Computed properties of AgCo4MnSe8 (F-43m)

This crystal was built from AgCr4MnSe8 (F-43m; itself a constructed crystal) by replacing Cr by Co.

The geometry is from r2SCAN (VASP, 500 eV cutoff) under symmetry constraints. Single-point runs followed with the hybrid HSE06 (VASP). Values from PBEsol (VASP) and the machine-learned potential PET-OMat-S follow a separate relaxation.

Computing times, on virtual CPUs of a shared Intel Xeon server
Method | k-points | One run
r2SCAN (VASP) | 6×6×6 | not given
r2SCAN (GPAW) | 6×6×6 | 10 min on 8 CPUs
PBEsol (VASP) | 6×6×6 | not given
SCAN+rVV10 (VASP) | 6×6×6 | not given
sX-LDA (VASP) | 3×3×3 | not given
HSE06 (VASP) | 6×6×6 | not given
PET-OMat-S | n/a | under 1 s on 1 CPU
PBEsol+DMFT (w2dynamics) | 6×6×6 | not given
One run is the wall time to compute the 14-atom cell from scratch, at fixed geometry with those k-points, plus any analysis of its bands, orbitals and charges, which differs between methods. HSE06 (VASP) takes its exact exchange from every second k-point along each axis. DMFT's k-points and times are for primitive cells, which can have fewer atoms, and one run covers its bands and all the iterations of its loop.

r2SCAN tends to overstate a metal's moments. The formation energy's elemental references include antiferromagnetic fcc Mn. HSE06 tends to make a metal's bands too wide and its moments too large, so a GGA is often nearer to measurement. The density of states is a broadened average over interpolated bands, and can be 20% or more from the value at the Fermi level itself. Bulk AgCo4MnSe8 was computed with parallel spins. At its relaxed geometry under PBEsol, one antiparallel start ends about 55 meV per magnetic atom higher, and no other order was tried.

Property | Method and value
Formation energy (eV/atom) | r2SCAN gives −0.406, PBEsol gives −0.322, PET-OMat-S gives −0.295
Spin moment per atom (μB) | r2SCAN gives 0.29, HSE06 gives 0.29, PBEsol gives 0.29
Volume per atom (Å³) | r2SCAN gives 18.94, PBEsol gives 18.10, PET-OMat-S gives 19.26
Bulk modulus (GPa) | PET-OMat-S gives 75
Density of states within 0.4 eV of E_F (states/eV per atom) | r2SCAN gives 0.31, HSE06 gives 0.19, PBEsol gives 0.38

It has no band gap in r2SCAN, and the states at the Fermi level are mainly Co d and Se p. It has none in HSE06 either. Dynamical mean-field theory (PBEsol+DMFT in w2dynamics; U = 7.3 eV and J = 0.88 eV on Co d; U = 6 eV and J = 0.76 eV on Mn d; a static U of 3 eV on Se p) describes the paramagnet at 600 K. Such results depend on U and J, and some true Mott insulators stay metals. The paramagnet is a metal whose carriers scatter off the localised d electrons of Mn, so no mass enhancement is given. It has unscreened d moments of up to 4.0 μB.

At 0 K, PET-OMat-S finds no imaginary vibration at the zone centre.

The crystal is cubic, F-43m (No. 216), with a = 10.198 Å. Its sites are Co 16e (0.1264, 0.1264, 0.6264); Mn 4c (1/4, 1/4, 1/4); Se 16e (0.1108, 0.1108, 0.3892), 16e (0.1430, 0.1430, 0.8570); Ag 4a (0, 0, 0).